Relaxed crystal structures

LuNi2RhB2 (Imma), relaxed in r2SCAN:
{"group": "Imma", "cell": {"a": 6.214, "b": 8.945, "c": 4.826}, "sites": [["Lu", "4e", 0, 0.25, 0.7433], ["Ni", "8f", 0.2909, 0, 0], ["Rh", "4c", 0.25, 0.25, 0.25], ["B", "8h", 0, 0.0574, 0.1822]]}

WMoNi2Si2 (Cmc21), relaxed in r2SCAN:
{"group": "Cmc2_1", "cell": {"a": 4.69, "b": 8.046, "c": 7.711}, "sites": [["Mo", "4a", 0, 0.3291, 0.063], ["W", "4a", 0, 0.3312, 0.4397], ["Si", "4a", 0, -0.0002, 0.0023], ["Si", "4a", 0, 0.8119, 0.2521], ["Ni", "8b", 0.25, 0.0722, 0.2522]]}

WMoNi2Ir2 (Pmma), relaxed in r2SCAN:
{"group": "Pmma", "cell": {"a": 4.297, "b": 8.052, "c": 4.663}, "sites": [["Mo", "2e", 0.25, 0, 0.3123], ["Ni", "4k", 0.25, 0.1615, 0.8357], ["Ir", "4k", 0.25, 0.3201, 0.3262], ["W", "2f", 0.25, 0.5, 0.8201]]}

WRe2Ni2Os (Pmma), relaxed in r2SCAN:
{"group": "Pmma", "cell": {"a": 4.305, "b": 7.962, "c": 4.673}, "sites": [["W", "2e", 0.25, 0, 0.3237], ["Ni", "4k", 0.25, 0.1662, 0.8453], ["Re", "4k", 0.25, 0.3277, 0.3346], ["Os", "2f", 0.25, 0.5, 0.832]]}

WReNi2Ir2 (P21/m), relaxed in r2SCAN:
{"group": "P2_1/m", "cell": {"a": 5.461, "b": 4.298, "c": 6.925, "beta": 101.83}, "sites": [["Re", "2e", 0.107, 0.25, 0.9403], ["Ir", "2e", 0.6135, 0.25, 0.9415], ["W", "2e", 0.4435, 0.25, 0.2875], ["Ir", "2e", 0.9495, 0.25, 0.2911], ["Ni", "2e", 0.285, 0.25, 0.6084], ["Ni", "2e", 0.7672, 0.25, 0.6049]]}

Re2Ni2OsIr (P21/m), relaxed in r2SCAN:
{"group": "P2_1/m", "cell": {"a": 5.464, "b": 4.262, "c": 6.894, "beta": 101.6}, "sites": [["Re", "2e", 0.1064, 0.25, 0.9387], ["Os", "2e", 0.6148, 0.25, 0.9399], ["Re", "2e", 0.4427, 0.25, 0.2835], ["Ir", "2e", 0.9507, 0.25, 0.2939], ["Ni", "2e", 0.2926, 0.25, 0.612], ["Ni", "2e", 0.7612, 0.25, 0.607]]}

WRe2Ni2Os (P21/m), relaxed in r2SCAN:
{"group": "P2_1/m", "cell": {"a": 5.384, "b": 4.305, "c": 7.03, "beta": 100.87}, "sites": [["Ni", "2e", 0.105, 0.25, 0.948], ["W", "2e", 0.6202, 0.25, 0.9473], ["Ni", "2e", 0.4407, 0.25, 0.2788], ["Re", "2e", 0.9494, 0.25, 0.2763], ["Os", "2e", 0.2859, 0.25, 0.6206], ["Re", "2e", 0.7727, 0.25, 0.6063]]}

WRe2Ni2Os (P21/m), relaxed in r2SCAN:
{"group": "P2_1/m", "cell": {"a": 5.448, "b": 4.302, "c": 7.021, "beta": 100.99}, "sites": [["Re", "2e", 0.1234, 0.25, 0.9544], ["Ni", "2e", 0.5932, 0.25, 0.9425], ["Ni", "2e", 0.4443, 0.25, 0.2649], ["W", "2e", 0.9423, 0.25, 0.2834], ["Os", "2e", 0.2921, 0.25, 0.6063], ["Re", "2e", 0.7622, 0.25, 0.6139]]}

WReNi2Ir2 (P21/m), relaxed in r2SCAN:
{"group": "P2_1/m", "cell": {"a": 5.358, "b": 4.327, "c": 7.032, "beta": 101.95}, "sites": [["Re", "2e", 0.1056, 0.25, 0.9419], ["Ir", "2e", 0.6172, 0.25, 0.9479], ["W", "2e", 0.4434, 0.25, 0.2854], ["Ni", "2e", 0.9514, 0.25, 0.2771], ["Ir", "2e", 0.2672, 0.25, 0.607], ["Ni", "2e", 0.7815, 0.25, 0.613]]}

WMoNi2Ir2 (P21/m), relaxed in LDA:
{"group": "P2_1/m", "cell": {"a": 5.394, "b": 4.265, "c": 6.918, "beta": 101.9}, "sites": [["Mo", "2e", 0.1048, 0.25, 0.9308], ["Ir", "2e", 0.6135, 0.25, 0.9392], ["W", "2e", 0.4446, 0.25, 0.2867], ["Ir", "2e", 0.951, 0.25, 0.2946], ["Ni", "2e", 0.2877, 0.25, 0.6065], ["Ni", "2e", 0.7656, 0.25, 0.6047]]}

WMoNi2Ir2 (P21/m), relaxed in LDA:
{"group": "P2_1/m", "cell": {"a": 5.315, "b": 4.291, "c": 6.993, "beta": 101.76}, "sites": [["Mo", "2e", 0.1054, 0.25, 0.935], ["Ir", "2e", 0.6191, 0.25, 0.9452], ["W", "2e", 0.4458, 0.25, 0.2861], ["Ni", "2e", 0.9517, 0.25, 0.2824], ["Ir", "2e", 0.2699, 0.25, 0.6061], ["Ni", "2e", 0.7836, 0.25, 0.6107]]}

W2Ni2OsSi (Cmcm), relaxed in r2SCAN:
{"group": "Cmcm", "cell": {"a": 4.76, "b": 8.659, "c": 7.509}, "sites": [["W", "8f", 0, 0.3396, 0.0602], ["Si", "4a", 0, 0, 0], ["Os", "4c", 0, 0.8169, 0.25], ["Ni", "8g", 0.2527, 0.0735, 0.25]]}
